Relaxed point defects in Nd2MnGaO6 (P21/c)

Each is one defect in a periodic cell, named by the atoms that it adds and removes. Nearby atoms may have rearranged, and its site needn't be the most stable one. Unless it was free, the lattice is the bulk crystal's, which may come from another functional.

One O vacancy (Ga8Mn8Nd16O47, net moment 32 μB), relaxed in r2SCAN:
79
Lattice="0 -10.8786 0 -7.6606 5.4393 5.5941 -0.025 -21.7573 -11.2478" pbc="T T T"
O -0.313 -26.046 -10.147
O -0.339 -20.543 -10.127
Nd -1.925 -24.546 -8.732
Nd -1.983 -19.144 -8.709
O -1.944 -27.695 -8.379
O -1.943 -22.214 -8.326
O -0.327 -20.222 -7.35
O -3.523 -25.633 -7.274
O -3.534 -20.216 -7.254
O -0.368 -14.709 -7.311
O -4.198 -22.932 -6.83
O -4.187 -17.466 -6.831
Nd -1.907 -16.221 -5.98
Nd -1.906 -21.712 -5.926
O -5.784 -24.924 -5.696
O -5.74 -19.442 -5.748
Mn -7.681 -19.036 -5.651
Mn -7.662 -24.443 -5.584
Ga -3.824 -19.018 -5.64
O -1.925 -18.562 -5.561
Ga -3.852 -13.598 -5.625
O -1.967 -13.137 -5.504
Nd -5.705 -21.75 -5.403
Nd -5.755 -16.4 -5.333
O -3.469 -20.605 -4.474
O -3.498 -15.193 -4.472
O -0.321 -15.135 -4.542
O -0.322 -9.693 -4.543
O -4.175 -17.903 -3.997
O -4.197 -12.461 -4.008
O -7.342 -17.85 -3.932
Nd -1.898 -8.229 -3.151
Nd -1.91 -13.67 -3.133
O -5.715 -10.454 -3.004
Mn -7.655 -21.79 -2.891
O -5.73 -15.88 -2.925
Mn -7.665 -16.322 -2.834
Ga -3.82 -16.333 -2.828
Ga -3.825 -10.884 -2.837
O -1.911 -16.776 -2.703
O -1.925 -11.341 -2.732
Nd -5.763 -18.997 -2.528
Nd -5.719 -13.558 -2.525
O -3.497 -14.734 -1.667
O -3.455 -9.3 -1.653
O -0.319 -9.34 -1.748
O -0.314 -3.901 -1.72
O -7.312 -12.081 -1.217
O -4.164 -12.019 -1.195
O -4.143 -6.591 -1.184
O -7.33 -17.499 -1.11
Nd -1.882 -10.802 -0.328
Nd -1.895 -5.38 -0.307
O -5.722 -14.051 -0.151
Mn -7.656 -13.598 -0.061
O -5.703 -8.639 -0.147
Mn -7.657 -8.162 -0.034
Ga -3.816 -8.171 -0.019
Ga -3.818 -2.717 -0.009
O -1.921 -2.264 0.109
O -1.868 -7.702 0.154
Nd -5.747 -10.958 0.278
Nd -5.736 -5.505 0.269
O -3.473 -9.753 1.16
O -3.475 -4.303 1.154
O -4.18 -7.036 1.608
O -4.192 -1.588 1.622
O -7.326 -12.412 1.68
O -7.337 -6.979 1.671
O -5.725 -4.995 2.666
O -5.733 0.452 2.695
Ga -3.817 -5.453 2.778
Mn -7.655 -5.439 2.766
Mn -7.655 0.001 2.78
Ga -3.827 -0.028 2.79
Nd -5.755 -8.087 3.09
Nd -5.765 -2.67 3.116
O -7.335 -6.606 4.494
O -7.313 -1.17 4.568
